Relaxed crystal structures

Cu23Sn6 (Fm-3m), relaxed in r2SCAN:
{"group": "Fm-3m", "cell": {"a": 11.785}, "sites": [["Cu", "4a", 0, 0, 0], ["Cu", "24d", 0, 0.25, 0.25], ["Cu", "32f", 0.1202, 0.1202, 0.1202], ["Cu", "32f", 0.3281, 0.3281, 0.3281], ["Sn", "24e", 0.2794, 0, 0]]}

Pd6Cu7 (I4/mmm), relaxed in r2SCAN:
{"group": "I4/mmm", "cell": {"a": 3.001, "c": 37.802}, "sites": [["Cu", "2a", 0, 0, 0], ["Cu", "4e", 0, 0, 0.0778], ["Cu", "4e", 0, 0, 0.1555], ["Cu", "4e", 0, 0, 0.2333], ["Pd", "4e", 0, 0, 0.4611], ["Pd", "4e", 0, 0, 0.3832], ["Pd", "4e", 0, 0, 0.3054]]}

LaPd7Cu5 (Imm2), relaxed in r2SCAN:
{"group": "Imm2", "cell": {"a": 4.999, "b": 8.738, "c": 8.884}, "sites": [["La", "2a", 0, 0, 0], ["Pd", "2a", 0, 0, 0.3464], ["Pd", "2a", 0, 0, 0.6502], ["Pd", "2b", 0, 0.5, 0.7241], ["Pd", "4d", 0, 0.2903, 0.4931], ["Pd", "4d", 0, 0.3457, 0.9989], ["Cu", "2b", 0, 0.5, 0.2613], ["Cu", "8e", 0.2493, 0.2538, 0.2463]]}

YPd7Cu5 (Imm2), relaxed in r2SCAN:
{"group": "Imm2", "cell": {"a": 4.96, "b": 8.661, "c": 8.813}, "sites": [["Y", "2a", 0, 0, 0], ["Pd", "2a", 0, 0, 0.3452], ["Pd", "2a", 0, 0, 0.6517], ["Pd", "2b", 0, 0.5, 0.7222], ["Pd", "4d", 0, 0.2967, 0.4915], ["Pd", "4d", 0, 0.3436, 0.9981], ["Cu", "2b", 0, 0.5, 0.2639], ["Cu", "8e", 0.2494, 0.2535, 0.2453]]}

V2Cu (P21/m), relaxed in r2SCAN:
{"group": "P2_1/m", "cell": {"a": 2.458, "b": 4.306, "c": 7.267, "beta": 94.04}, "sites": [["V", "2e", 0.0149, 0.25, 0.2378], ["V", "2e", 0.6835, 0.25, 0.5744], ["Cu", "2e", 0.423, 0.25, 0.9104]]}

V2Cu (Immm), relaxed in r2SCAN:
{"group": "Immm", "cell": {"a": 2.764, "b": 3.422, "c": 8.36}, "sites": [["V", "4i", 0, 0, 0.3333], ["Cu", "2a", 0, 0, 0]]}

V2Cu (Immm), no spin, relaxed in r2SCAN:
{"group": "Immm", "cell": {"a": 2.696, "b": 3.361, "c": 8.531}, "sites": [["V", "4i", 0, 0, 0.3317], ["Cu", "2a", 0, 0, 0]]}

V2Cu (P21/m), relaxed in OFR2:
{"group": "P2_1/m", "cell": {"a": 2.44, "b": 4.243, "c": 7.236, "beta": 94}, "sites": [["V", "2e", 0.0098, 0.25, 0.237], ["V", "2e", 0.6746, 0.25, 0.5744], ["Cu", "2e", 0.4205, 0.25, 0.9104]]}

V2Cu (I4/mmm), relaxed in LDA:
{"group": "I4/mmm", "cell": {"a": 3.001, "c": 8.173}, "sites": [["Cu", "2a", 0, 0, 0], ["V", "4e", 0, 0, 0.3298]]}

SrPdCu (Imma), relaxed in r2SCAN:
{"group": "Imma", "cell": {"a": 5.289, "b": 5.71, "c": 7.712}, "sites": [["Sr", "4e", 0, 0.25, 0.6229], ["Pd", "4a", 0, 0, 0], ["Cu", "4c", 0.25, 0.25, 0.25]]}

SrPdCu (Pnma), relaxed in r2SCAN:
{"group": "Pnma", "cell": {"a": 7.447, "b": 4.476, "c": 7.619}, "sites": [["Sr", "4c", 0.0017, 0.25, 0.701], ["Pd", "4c", 0.3065, 0.25, 0.4109], ["Cu", "4c", 0.1819, 0.25, 0.0851]]}
